Relaxed crystal structures

Co3Ni3CuSi14 (R3), relaxed in r2SCAN:
{"group": "R3", "cell": {"a": 10.021, "c": 9.273}, "sites": [["Cu", "3a", 0, 0, -0.0025], ["Co", "9b", 0.1435, 0.4274, -0.0003], ["Ni", "9b", 0.8566, 0.5704, 0.0012], ["Si", "3a", 0, 0, 0.2555], ["Si", "3a", 0, 0, 0.7443], ["Si", "9b", 0.141, 0.4257, 0.2482], ["Si", "9b", 0.1382, 0.4246, 0.7526], ["Si", "9b", 0.8623, 0.5772, 0.2502], ["Si", "9b", 0.8536, 0.5689, 0.7493]]}

LiCo3Ni4Si14 (R3), relaxed in r2SCAN:
{"group": "R3", "cell": {"a": 10.046, "c": 9.313}, "sites": [["Ni", "3a", 0, 0, 0], ["Li", "3a", 0, 0, 0.5031], ["Co", "9b", 0.1471, 0.4283, 0.0046], ["Ni", "9b", 0.8526, 0.57, 0.0011], ["Si", "3a", 0, 0, 0.2461], ["Si", "3a", 0, 0, 0.7587], ["Si", "9b", 0.1345, 0.417, 0.2532], ["Si", "9b", 0.1417, 0.4291, 0.7547], ["Si", "9b", 0.8585, 0.5733, 0.2526], ["Si", "9b", 0.8609, 0.5788, 0.748]]}

LiCo3Ni4Si14 (C2/m), relaxed in r2SCAN:
{"group": "C2/m", "cell": {"a": 11.972, "b": 5.39, "c": 8.5, "beta": 98.36}, "sites": [["Co", "2a", 0, 0, 0], ["Li", "2b", 0, 0.5, 0], ["Ni", "4i", 0.7091, 0, 0.1433], ["Co", "4i", 0.4267, 0, 0.2844], ["Ni", "4i", 0.1444, 0, 0.4342], ["Si", "8j", 0.0701, 0.241, 0.2215], ["Si", "8j", 0.854, 0.2402, 0.0752], ["Si", "8j", 0.2856, 0.2479, 0.3555], ["Si", "4h", 0, 0.2558, 0.5]]}

Co3Ni4CuSi16 (R-3m), relaxed in r2SCAN:
{"group": "R-3m", "cell": {"a": 7.578, "c": 18.574}, "sites": [["Cu", "3a", 0, 0, 0], ["Co", "9e", 0.5, 0, 0], ["Ni", "3b", 0, 0, 0.5], ["Ni", "9d", 0.5, 0, 0.5], ["Si", "6c", 0, 0, 0.1267], ["Si", "6c", 0, 0, 0.3742], ["Si", "18h", 0.4986, 0.5014, 0.1233], ["Si", "18h", 0.495, 0.505, 0.3743]]}

CoNiPtSi6 (Imm2), relaxed in r2SCAN:
{"group": "Imm2", "cell": {"a": 3.84, "b": 5.566, "c": 11.544}, "sites": [["Co", "2a", 0, 0, 0], ["Ni", "2a", 0, 0, 0.3372], ["Pt", "2a", 0, 0, 0.6692], ["Si", "4d", 0, 0.2254, 0.1664], ["Si", "4d", 0, 0.2659, 0.4954], ["Si", "4d", 0, 0.2591, 0.8441]]}

LiCo3Ni4Si14 (Immm), relaxed in r2SCAN:
{"group": "Immm", "cell": {"a": 3.794, "b": 26.556, "c": 5.39}, "sites": [["Co", "2a", 0, 0, 0], ["Li", "2c", 0.5, 0.5, 0], ["Co", "4g", 0, 0.1446, 0], ["Ni", "4g", 0, 0.2858, 0], ["Ni", "4g", 0, 0.4293, 0], ["Si", "4j", 0.5, 0, 0.2312], ["Si", "8l", 0, 0.0744, 0.2393], ["Si", "8l", 0, 0.2144, 0.2497], ["Si", "8l", 0, 0.3567, 0.2524]]}

CoNi2Si6 (C2/c), relaxed in PBEsol:
{"group": "C2/c", "cell": {"a": 6.549, "b": 11.327, "c": 6.541, "beta": 109.48}, "sites": [["Co", "4e", 0, 0.9155, 0.25], ["Ni", "4e", 0, 0.2509, 0.25], ["Ni", "4e", 0, 0.5826, 0.25], ["Si", "8f", 0.3711, 0.917, 0.3744], ["Si", "8f", 0.3754, 0.2503, 0.3739], ["Si", "8f", 0.3774, 0.582, 0.3763]]}

Li3Co4Si8 (Pm-3m), relaxed in PBEsol:
{"group": "Pm-3m", "cell": {"a": 5.497}, "sites": [["Co", "1a", 0, 0, 0], ["Co", "3c", 0, 0.5, 0.5], ["Li", "3d", 0.5, 0, 0], ["Si", "8g", 0.2581, 0.2581, 0.2581]]}

CoNi2Si6 (Cmcm), relaxed in PBEsol:
{"group": "Cmcm", "cell": {"a": 5.35, "b": 16.05, "c": 5.329}, "sites": [["Co", "4c", 0, 0.0842, 0.25], ["Ni", "4c", 0, 0.4167, 0.25], ["Ni", "4c", 0, 0.7496, 0.25], ["Si", "8e", 0.2459, 0, 0], ["Si", "16h", 0.2485, 0.1657, 0.0008]]}

Co3Ni4Si13As (R3), relaxed in r2SCAN:
{"group": "R3", "cell": {"a": 10.036, "c": 9.307}, "sites": [["Ni", "3a", 0, 0, -0.003], ["Co", "9b", 0.1431, 0.428, 0.0019], ["Ni", "9b", 0.8559, 0.57, 0.0042], ["As", "3a", 0, 0, 0.2508], ["Si", "3a", 0, 0, 0.7509], ["Si", "9b", 0.142, 0.4263, 0.2503], ["Si", "9b", 0.1369, 0.4234, 0.7505], ["Si", "9b", 0.8583, 0.5737, 0.2544], ["Si", "9b", 0.858, 0.5736, 0.7553]]}
